Relaxed surfaces of Mn4GeAs (P4mm)

Miller indices refer to the conventional cell with roughly a = 3.9 Å, c = 6.3 Å. A slab's termination, or an adsorbate's site, needn't be the most stable one. Unless it was free, the lattice is the bulk crystal's, which may come from another functional.

A (001) slab (2 As, 2 Ge and 8 Mn atoms, net moment 0.1 μB), relaxed in RPBE with the first 6 atoms held:
12
Lattice="3.7067 0 0 0 3.7067 0 0 0 24.6461" pbc="T T F"
Mn 0 0 6.066
Ge 1.853 1.853 6.117
Mn 1.853 0 7.937
Mn 0 1.853 7.937
As 0 0 9.667
Mn 1.853 1.853 10.005
Mn 0 0 12.146
Ge 1.853 1.853 12.483
Mn 1.853 0 14.213
Mn 0 1.853 14.213
As 0 0 16.069
Mn 1.853 1.853 16.08

A (001) slab with C added as an adsorbate (8 As, 1 C, 8 Ge and 32 Mn atoms, net moment 1.4 μB), relaxed in RPBE with the first 24 atoms held:
49
Lattice="7.4134 0 0 0 7.4134 0 0 0 24.6461" pbc="T T F"
As 0 0 6.08
As 3.707 0 6.08
Mn 1.853 1.853 6.069
Mn 5.56 1.853 6.069
As 0 3.707 6.08
As 3.707 3.707 6.08
Mn 1.853 5.56 6.069
Mn 5.56 5.56 6.069
Mn 1.853 0 7.935
Mn 5.56 0 7.935
Mn 0 1.853 7.935
Mn 3.707 1.853 7.935
Mn 1.853 3.707 7.935
Mn 5.56 3.707 7.935
Mn 0 5.56 7.935
Mn 3.707 5.56 7.935
Ge 1.853 1.853 9.664
Ge 5.56 1.853 9.664
Ge 1.853 5.56 9.664
Ge 5.56 5.56 9.664
Mn 0 0 10.005
Mn 3.707 0 10.005
Mn 0 3.707 10.005
Mn 3.707 3.707 10.005
Mn 1.852 1.853 12.155
Mn 5.562 1.853 12.155
Mn 1.845 5.56 12.151
Mn 5.569 5.56 12.151
As 0 0.04 12.503
As 3.707 0.015 12.478
As 0 3.666 12.503
As 3.707 3.692 12.478
Mn 1.857 0.007 14.222
Mn 5.556 0.007 14.222
Mn 3.707 1.853 14.21
Mn 1.857 3.699 14.222
Mn 5.556 3.699 14.222
Mn 0 5.56 14.18
Mn 3.707 5.56 14.177
Mn 0 1.853 14.298
Ge 1.88 5.56 16.03
Ge 5.533 5.56 16.03
Mn 0 3.796 16.066
Mn 3.707 3.758 16.086
Mn 0 7.324 16.066
Mn 3.707 7.362 16.086
Ge 2.012 1.853 16.227
Ge 5.402 1.853 16.227
C 0 1.853 16.339

A (001) slab with O added as an adsorbate (8 As, 8 Ge, 32 Mn and 1 O atoms, net moment 0.9 μB), relaxed in RPBE with the first 24 atoms held:
49
Lattice="7.4134 0 0 0 7.4134 0 0 0 24.6461" pbc="T T F"
As 0 0 6.08
As 3.707 0 6.08
Mn 1.853 1.853 6.069
Mn 5.56 1.853 6.069
As 0 3.707 6.08
As 3.707 3.707 6.08
Mn 1.853 5.56 6.069
Mn 5.56 5.56 6.069
Mn 1.853 0 7.935
Mn 5.56 0 7.935
Mn 0 1.853 7.935
Mn 3.707 1.853 7.935
Mn 1.853 3.707 7.935
Mn 5.56 3.707 7.935
Mn 0 5.56 7.935
Mn 3.707 5.56 7.935
Ge 1.853 1.853 9.664
Ge 5.56 1.853 9.664
Ge 1.853 5.56 9.664
Ge 5.56 5.56 9.664
Mn 0 0 10.005
Mn 3.707 0 10.005
Mn 0 3.707 10.005
Mn 3.707 3.707 10.005
Mn 1.849 1.847 12.149
Mn 5.561 1.843 12.149
Mn 1.845 5.56 12.148
Mn 5.558 5.557 12.142
As 0.017 0.016 12.49
As 3.685 0.001 12.487
As 0.002 3.684 12.486
As 3.695 3.694 12.479
Mn 3.693 1.843 14.221
Mn 1.844 3.692 14.219
Mn 5.56 3.707 14.2
Mn 3.709 5.558 14.2
Mn 7.409 5.567 14.198
Mn 5.569 7.408 14.2
Mn 1.846 0.005 14.26
Mn 0.007 1.845 14.259
Ge 5.546 1.862 16
Ge 1.863 5.543 16
Ge 5.55 5.546 16.017
Ge 1.895 1.895 16.124
Mn 3.692 3.691 16.069
Mn 7.371 3.762 16.077
Mn 3.764 7.369 16.076
Mn 7.406 7.402 16.193
O 0.979 0.965 17.447

A (001) slab with O added as an adsorbate (8 As, 8 Ge, 32 Mn and 1 O atoms, net moment 2.3 μB), relaxed in RPBE with the first 24 atoms held:
49
Lattice="7.4134 0 0 0 7.4134 0 0 0 24.6461" pbc="T T F"
As 0 0 6.08
As 3.707 0 6.08
Mn 1.853 1.853 6.069
Mn 5.56 1.853 6.069
As 0 3.707 6.08
As 3.707 3.707 6.08
Mn 1.853 5.56 6.069
Mn 5.56 5.56 6.069
Mn 1.853 0 7.935
Mn 5.56 0 7.935
Mn 0 1.853 7.935
Mn 3.707 1.853 7.935
Mn 1.853 3.707 7.935
Mn 5.56 3.707 7.935
Mn 0 5.56 7.935
Mn 3.707 5.56 7.935
Ge 1.853 1.853 9.664
Ge 5.56 1.853 9.664
Ge 1.853 5.56 9.664
Ge 5.56 5.56 9.664
Mn 0 0 10.005
Mn 3.707 0 10.005
Mn 0 3.707 10.005
Mn 3.707 3.707 10.005
Mn 1.854 1.854 12.146
Mn 5.56 1.854 12.146
Mn 1.854 5.56 12.146
Mn 5.56 5.56 12.146
As 0 0 12.464
As 3.707 0 12.495
As 0 3.707 12.495
As 3.707 3.707 12.478
Mn 1.829 0 14.212
Mn 5.584 0 14.212
Mn 0 1.829 14.212
Mn 3.707 1.852 14.212
Mn 1.852 3.707 14.212
Mn 5.561 3.707 14.212
Mn 0 5.584 14.212
Mn 3.707 5.561 14.212
Ge 1.843 1.843 16.008
Ge 5.57 1.843 16.008
Ge 1.843 5.57 16.008
Ge 5.57 5.57 16.008
Mn 3.707 0 16.085
Mn 0 3.707 16.085
Mn 3.707 3.707 16.086
Mn 0 0 16.244
O 0 0 17.859

A (001) slab (8 As, 8 Ge and 32 Mn atoms, net moment 0.6 μB), relaxed in RPBE with the first 24 atoms held:
48
Lattice="7.4134 0 0 0 7.4134 0 0 0 24.6461" pbc="T T F"
As 0 0 6.08
As 3.707 0 6.08
Mn 1.853 1.853 6.069
Mn 5.56 1.853 6.069
As 0 3.707 6.08
As 3.707 3.707 6.08
Mn 1.853 5.56 6.069
Mn 5.56 5.56 6.069
Mn 1.853 0 7.935
Mn 5.56 0 7.935
Mn 0 1.853 7.935
Mn 3.707 1.853 7.935
Mn 1.853 3.707 7.935
Mn 5.56 3.707 7.935
Mn 0 5.56 7.935
Mn 3.707 5.56 7.935
Ge 1.853 1.853 9.664
Ge 5.56 1.853 9.664
Ge 1.853 5.56 9.664
Ge 5.56 5.56 9.664
Mn 0 0 10.005
Mn 3.707 0 10.005
Mn 0 3.707 10.005
Mn 3.707 3.707 10.005
Mn 1.846 1.841 12.149
Mn 5.553 1.842 12.149
Mn 1.847 5.549 12.149
Mn 5.552 5.548 12.149
As 3.698 3.693 12.48
As 7.406 3.694 12.48
As 3.699 7.402 12.48
As 7.406 7.401 12.48
Mn 3.699 1.84 14.212
Mn 7.406 1.84 14.214
Mn 1.846 3.694 14.212
Mn 5.552 3.694 14.211
Mn 3.699 5.547 14.211
Mn 7.405 5.547 14.213
Mn 1.846 7.401 14.214
Mn 5.552 7.4 14.213
Ge 1.847 1.842 16.035
Ge 5.55 1.84 16.034
Ge 1.845 5.544 16.034
Ge 5.552 5.546 16.034
Mn 3.699 3.694 16.088
Mn 7.404 3.692 16.086
Mn 3.698 7.399 16.086
Mn 7.406 7.401 16.084
